Relaxed structures: I4/mcm TiSb2(110) on P21/c ZrO2(110)

3 cells of TiSb2(110) on 2 of ZrO2(110), with [1-11] along [001]; the film is strained by −1.3% and −4.3% in the plane and +1.7% along its normal. The learned potential PET-MAD placed the film on the substrate, for up to three pairs of terminations. DFT then relaxed up to 6 Å on each side of the interface, with the rest of the substrate held and the rest of the film rigid, and the same atoms of each slab alone.

The interface (80 O, 36 Sb, 18 Ti and 40 Zr atoms), relaxed in r2SCAN+rVV10:
174
Lattice="5.3182 0 0 -1.6613 14.559 0 0 0 44.8" pbc="T T F"
O 2.781 4.173 6.714
O 1.95 11.453 6.714
O 0.261 4.269 6.769
O 3.083 7.166 6.844
O -0.569 11.549 6.769
O 2.252 14.445 6.844
O 1.305 0.494 7.05
Zr 1.434 2.585 7.087
O 0.474 7.774 7.05
Zr 0.604 9.865 7.087
Zr 1.537 5.926 7.214
Zr 0.707 13.206 7.214
O -0.242 2.266 8.209
O -1.073 9.546 8.209
Zr 4.104 4.085 8.341
Zr 3.273 11.365 8.341
Zr 4.939 0.221 8.495
Zr 4.108 7.501 8.495
O 2.435 2.708 8.738
O 1.604 9.987 8.738
O 0.057 5.817 8.805
O -0.774 13.097 8.805
O 2.694 5.721 8.92
O 1.864 13.001 8.92
O 1.086 0.74 10.349
O 3.739 0.65 10.268
O 2.908 7.93 10.268
O 0.255 8.019 10.349
O 4.097 3.644 10.439
O 3.266 10.924 10.439
Zr 1.443 6.253 10.58
Zr 0.613 13.533 10.58
Zr 2.371 2.401 10.783
Zr 1.54 9.68 10.783
O 1.438 4.216 11.023
O 0.607 11.496 11.023
O -0.305 5.966 11.752
O -1.136 13.246 11.752
Zr 4.959 0.512 12.061
Zr 4.128 7.791 12.061
Zr -0.304 3.964 12.253
Zr -1.135 11.244 12.253
O 2.354 6.591 12.36
O 1.523 13.871 12.36
O 0.927 2.185 12.468
O 3.587 2.24 12.521
O 0.097 9.465 12.468
O 2.756 9.519 12.521
O 3.727 4.419 13.914
O 2.897 11.699 13.914
O 1.068 4.474 13.967
O 0.238 11.753 13.967
O 4.96 0.068 14.076
O 4.129 7.347 14.076
Zr 2.3 2.695 14.182
Zr 1.469 9.974 14.182
Zr 2.355 6.147 14.375
Zr 1.524 13.427 14.375
O 2.301 0.693 14.684
O 1.47 7.972 14.684
O 0.525 2.43 15.39
O -0.305 9.709 15.39
Zr -0.359 4.255 15.699
Zr -1.19 11.535 15.699
Zr 0.526 0.428 15.892
Zr -0.304 7.708 15.892
O 3.184 3.055 15.998
O 2.354 10.335 15.998
O 0.927 5.928 16.106
O 0.097 13.208 16.106
O 3.587 5.983 16.16
O 2.756 13.263 16.16
O 1.899 0.938 17.606
O 4.558 0.883 17.553
O 1.068 8.217 17.606
O 3.727 8.162 17.553
O -0.358 3.811 17.714
O -1.189 11.09 17.714
Zr 2.3 6.438 17.82
Zr 1.469 13.717 17.82
Zr 3.185 2.611 18.013
Zr 2.355 9.89 18.013
O 2.301 4.436 18.322
O 1.47 11.716 18.322
O 0.522 6.166 19.024
O -0.325 13.452 19.014
Zr -0.364 7.99 19.305
Zr 0.461 0.712 19.366
Zr 0.53 4.164 19.521
Zr -0.288 11.445 19.501
O 3.192 6.775 19.633
O 0.946 9.662 19.72
O 2.325 14.11 19.673
O 1.763 2.38 19.773
O 4.41 2.454 19.812
O 3.602 9.732 19.778
O 4.56 4.603 21.196
O 1.889 4.663 21.209
O 1.112 11.944 21.152
O 3.722 11.919 21.17
O -0.393 7.629 21.309
O 0.497 0.234 21.404
Zr 2.325 10.168 21.424
Zr 3.093 2.925 21.484
Zr 3.237 6.346 21.691
Zr 2.401 13.657 21.703
O 2.301 8.174 21.915
O 3.2 0.985 22.019
O 0.582 9.926 22.593
O 1.285 2.618 22.721
Zr -0.28 11.791 22.814
Zr 0.475 4.521 22.933
Zr 0.552 7.901 23.067
Zr 1.458 0.564 23.218
O 1.762 6.124 23.218
O 0.946 13.406 23.169
O 3.33 10.434 23.262
O 3.827 3.645 23.423
O 4.569 6.288 23.392
O 3.73 13.357 23.6
Ti 3.336 10.04 25.069
Sb 3.856 1.053 25.311
Ti 3.61 3.695 25.27
Sb 2.318 7.003 25.405
Sb 0.621 11.141 25.518
Ti 3.65 13.273 25.646
Sb 0.903 4.051 25.983
Ti -0.544 6.388 26.156
Ti 1.127 1.321 26.405
Ti 0.668 8.747 26.619
Sb 0.929 13.586 27.088
Sb 3.393 8.661 27.48
Sb 2.795 2.069 28.715
Sb 3.212 5.28 28.652
Sb 3.635 11.877 28.715
Sb -0.041 0.615 28.825
Sb 0.696 6.725 28.768
Sb 0.686 10.262 28.924
Sb 0.954 13.391 30.205
Sb 0.33 3.653 30.281
Sb 3.336 8.518 30.318
Ti 1.485 1.251 31.191
Ti 2.981 3.678 31.179
Ti 4.477 6.104 31.191
Ti 0.654 8.531 31.179
Ti 2.151 10.957 31.191
Ti 3.646 13.384 31.179
Sb 4.145 1.252 32.143
Sb 1.818 6.105 32.143
Sb -0.508 10.959 32.143
Sb 1.517 2.928 33.585
Sb 4.445 4.427 33.586
Sb -0.809 7.781 33.585
Sb 2.119 9.28 33.586
Sb 2.183 12.634 33.585
Sb -0.208 14.133 33.586
Sb 4.149 1.251 35.069
Sb 1.823 6.104 35.069
Sb -0.504 10.957 35.069
Ti 1.488 1.248 35.937
Ti 2.983 3.675 35.945
Ti 4.48 6.101 35.937
Ti 0.657 8.528 35.945
Ti 2.153 10.954 35.937
Ti 3.648 13.382 35.945
Sb 0.327 3.677 37.074
Sb 3.318 8.53 37.074
Sb 0.992 13.383 37.074
Sb 0.081 0.461 38.395
Sb 2.88 2.057 38.394
Sb 3.073 5.314 38.395
Sb 0.554 6.91 38.394
Sb 0.747 10.167 38.395
Sb 3.545 11.763 38.394

The strained slab of I4/mcm TiSb2(110) alone (36 Sb and 18 Ti atoms), relaxed in r2SCAN+rVV10:
54
Lattice="5.3182 0 0 -1.6613 14.559 0 0 0 26.88" pbc="T T F"
Sb 4.436 1.195 6.797
Sb 2.11 6.048 6.796
Sb -0.217 10.901 6.796
Ti 1.777 1.196 7.957
Ti 3.274 3.622 7.98
Ti -0.549 6.049 7.957
Ti 0.948 8.475 7.979
Ti 2.442 10.902 7.957
Ti -1.379 13.328 7.98
Sb 0.615 3.624 8.79
Sb 3.607 8.477 8.79
Sb 1.28 13.33 8.79
Sb 0.301 0.456 10.325
Sb 3.254 1.939 10.326
Sb 3.292 5.309 10.325
Sb 0.928 6.792 10.326
Sb 0.966 10.162 10.325
Sb 3.919 11.645 10.326
Sb 0.613 3.624 11.757
Sb 3.604 8.477 11.757
Sb 1.278 13.33 11.757
Ti 1.777 1.198 12.734
Ti 3.272 3.625 12.721
Ti -0.55 6.051 12.734
Ti 0.946 8.478 12.721
Ti 2.442 10.904 12.734
Ti -1.381 13.331 12.721
Sb 4.436 1.199 13.686
Sb 2.11 6.052 13.686
Sb -0.217 10.905 13.686
Sb 1.809 2.874 15.128
Sb 4.736 4.374 15.129
Sb -0.518 7.728 15.128
Sb 2.41 9.227 15.129
Sb 2.474 12.581 15.128
Sb 0.083 14.08 15.129
Sb 4.441 1.198 16.611
Sb 2.114 6.051 16.611
Sb -0.212 10.904 16.611
Ti 1.779 1.195 17.479
Ti 3.274 3.622 17.487
Ti -0.547 6.048 17.479
Ti 0.948 8.475 17.487
Ti 2.445 10.901 17.479
Ti -1.379 13.328 17.487
Sb 0.618 3.624 18.616
Sb 3.61 8.477 18.616
Sb 1.283 13.33 18.616
Sb 0.373 0.408 19.938
Sb 3.171 2.003 19.936
Sb 3.364 5.261 19.938
Sb 0.845 6.856 19.936
Sb 1.038 10.114 19.938
Sb 3.837 11.709 19.936

The interface (80 O, 36 Sb, 18 Ti and 40 Zr atoms), relaxed in r2SCAN+rVV10:
174
Lattice="5.3182 0 0 -1.6613 14.559 0 0 0 46.08" pbc="T T F"
O 2.781 4.173 6.855
O 0.261 4.269 6.91
O -0.569 11.549 6.91
O 1.95 11.453 6.855
O 3.083 7.166 6.985
O 2.252 14.445 6.985
O 1.305 0.494 7.191
Zr 1.434 2.585 7.229
O 0.474 7.774 7.191
Zr 0.604 9.865 7.229
Zr 1.537 5.926 7.356
Zr 0.707 13.206 7.356
O -0.242 2.266 8.35
O -1.073 9.546 8.35
Zr 4.104 4.085 8.483
Zr 3.273 11.365 8.483
Zr 4.939 0.221 8.636
Zr 4.108 7.501 8.636
O 2.435 2.708 8.88
O 0.057 5.817 8.946
O 1.604 9.987 8.88
O -0.774 13.097 8.946
O 2.694 5.721 9.062
O 1.864 13.001 9.062
O 3.739 0.65 10.41
O 2.908 7.93 10.41
O 1.086 0.74 10.491
O 0.255 8.019 10.491
O 4.097 3.644 10.58
O 3.266 10.924 10.58
Zr 1.443 6.253 10.721
Zr 0.613 13.533 10.721
Zr 2.371 2.401 10.925
Zr 1.54 9.68 10.925
O 1.438 4.216 11.164
O 0.607 11.496 11.164
O -0.305 5.966 11.893
O -1.136 13.246 11.893
Zr 4.959 0.512 12.202
Zr 4.128 7.791 12.202
Zr -0.304 3.964 12.395
Zr -1.135 11.244 12.395
O 2.354 6.591 12.501
O 1.523 13.871 12.501
O 0.927 2.185 12.609
O 0.097 9.465 12.609
O 3.587 2.24 12.662
O 2.756 9.519 12.662
O 3.727 4.419 14.056
O 1.068 4.474 14.109
O 2.897 11.699 14.056
O 0.238 11.753 14.109
O 4.96 0.068 14.217
O 4.129 7.347 14.217
Zr 2.3 2.695 14.323
Zr 1.469 9.974 14.323
Zr 2.355 6.147 14.516
Zr 1.524 13.427 14.516
O 2.301 0.693 14.825
O 1.47 7.972 14.825
O 0.525 2.43 15.531
O -0.305 9.709 15.531
Zr -0.359 4.255 15.84
Zr -1.19 11.535 15.84
Zr 0.526 0.428 16.033
Zr -0.304 7.708 16.033
O 3.184 3.055 16.139
O 2.354 10.335 16.139
O 0.927 5.928 16.248
O 0.097 13.208 16.248
O 3.587 5.983 16.301
O 2.756 13.263 16.301
O 1.899 0.938 17.747
O 4.558 0.883 17.694
O 1.068 8.217 17.747
O 3.727 8.162 17.694
O -0.358 3.811 17.855
O -1.189 11.09 17.855
Zr 2.3 6.438 17.962
Zr 1.469 13.717 17.962
Zr 3.185 2.611 18.154
Zr 2.355 9.89 18.154
O 2.301 4.436 18.463
O 1.47 11.716 18.463
O 0.548 6.183 19.197
O -0.285 13.461 19.192
Zr 0.459 0.722 19.439
Zr -0.373 7.997 19.446
Zr 0.549 4.148 19.642
Zr -0.282 11.427 19.633
O 3.203 6.768 19.784
O 2.371 14.043 19.776
O 1.748 2.38 19.873
O 4.412 2.464 19.946
O 0.916 9.656 19.873
O 3.579 9.739 19.946
O 4.604 4.671 21.292
O 3.762 11.944 21.276
O 1.929 4.607 21.4
O 1.087 11.875 21.383
O 0.384 0.401 21.474
O -0.44 7.691 21.496
Zr 3.203 2.905 21.706
Zr 2.353 10.176 21.696
Zr 3.195 6.325 21.867
Zr 2.368 13.596 21.853
O 3.083 0.861 22.035
O 2.233 8.145 22.04
Zr 0.467 4.463 23.009
Zr -0.39 11.755 22.981
Zr 1.386 0.544 23.137
O 1.502 2.628 23.062
O 0.671 9.924 23.098
Zr 0.543 7.827 23.171
O 4.204 3.259 23.38
O 3.366 10.539 23.37
O 0.899 13.389 23.424
O 1.731 6.138 23.456
O 4.516 6.215 23.496
O 3.684 13.477 23.485
Sb 4.242 8.787 26.148
Sb 1.162 4.043 26.239
Sb 1.738 10.549 26.22
Sb 0.932 0.822 26.264
Sb 3.892 5.574 26.278
Sb 1.812 13.717 26.269
Sb 1.336 7.231 27.584
Sb -0.941 12.074 27.589
Sb 3.679 2.38 27.659
Ti 1.029 2.401 28.683
Ti 2.511 4.814 28.717
Ti 4.009 7.242 28.684
Ti 0.233 9.661 28.668
Ti 1.721 12.097 28.72
Ti 3.224 14.508 28.696
Sb -0.147 4.822 29.575
Sb 2.882 9.676 29.559
Sb 0.567 14.534 29.576
Sb 4.886 1.637 31.072
Sb 2.505 3.136 31.075
Sb 2.554 6.501 31.074
Sb 0.18 7.993 31.061
Sb 0.237 11.335 31.069
Sb 3.189 12.841 31.079
Sb -0.123 4.815 32.507
Sb 2.869 9.668 32.507
Sb 0.543 14.521 32.507
Ti 1.04 2.388 33.474
Ti 2.536 4.815 33.462
Ti 4.032 7.241 33.474
Ti 0.209 9.668 33.462
Ti 1.706 12.094 33.474
Ti 3.201 14.521 33.462
Sb 3.7 2.391 34.433
Sb 1.373 7.244 34.433
Sb -0.953 12.097 34.433
Sb 1.021 0.712 35.837
Sb 1.064 4.073 35.837
Sb 4.012 5.565 35.837
Sb 4.055 8.926 35.837
Sb 1.686 10.418 35.837
Sb 1.729 13.779 35.837
Sb 3.703 2.394 37.589
Sb 1.377 7.247 37.589
Sb -0.949 12.1 37.589
Ti 1.044 2.386 38.172
Ti 2.531 4.817 38.182
Ti 4.036 7.239 38.172
Ti 0.204 9.67 38.182
Ti 1.709 12.092 38.172
Ti 3.196 14.523 38.182
Sb -0.128 4.807 39.252
Sb 2.864 9.66 39.252
Sb 0.537 14.513 39.252

The strained slab of I4/mcm TiSb2(110) alone (36 Sb and 18 Ti atoms), relaxed in r2SCAN+rVV10:
54
Lattice="5.3182 0 0 -1.6613 14.559 0 0 0 26.88" pbc="T T F"
Sb 0.909 0.788 6.913
Sb 1.165 3.986 6.916
Sb 3.906 5.645 6.914
Sb 4.156 8.841 6.916
Sb 1.579 10.499 6.912
Sb 1.825 13.69 6.916
Sb 3.679 2.353 8.312
Sb 1.35 7.203 8.312
Sb -0.974 12.059 8.312
Ti 1.023 2.377 9.387
Ti 2.535 4.793 9.385
Ti 4.014 7.23 9.388
Ti 0.209 9.646 9.384
Ti 1.688 12.083 9.388
Ti 3.199 14.499 9.385
Sb -0.125 4.809 10.261
Sb 2.867 9.663 10.26
Sb 0.539 14.515 10.26
Sb 4.878 1.624 11.757
Sb 2.507 3.122 11.756
Sb 2.552 6.477 11.758
Sb 0.18 7.975 11.756
Sb 0.225 11.33 11.757
Sb 3.172 12.829 11.756
Sb -0.127 4.801 13.189
Sb 2.864 9.654 13.189
Sb 0.538 14.507 13.189
Ti 2.531 4.8 14.144
Ti 0.204 9.653 14.144
Ti 3.196 14.506 14.144
Ti 1.035 2.373 14.156
Ti 4.027 7.226 14.156
Ti 1.701 12.079 14.156
Sb 3.695 2.376 15.115
Sb 1.369 7.229 15.115
Sb -0.958 12.082 15.115
Sb 1.016 0.698 16.519
Sb 1.059 4.058 16.519
Sb 4.008 5.551 16.519
Sb 4.051 8.911 16.519
Sb 1.681 10.404 16.519
Sb 1.724 13.764 16.519
Sb 3.699 2.38 18.271
Sb 1.372 7.233 18.271
Sb -0.954 12.086 18.271
Ti 1.039 2.372 18.854
Ti 2.526 4.802 18.864
Ti 4.031 7.225 18.854
Ti 0.199 9.655 18.864
Ti 1.704 12.078 18.854
Ti 3.191 14.508 18.864
Sb -0.133 4.793 19.934
Sb 2.859 9.646 19.934
Sb 0.532 14.499 19.934
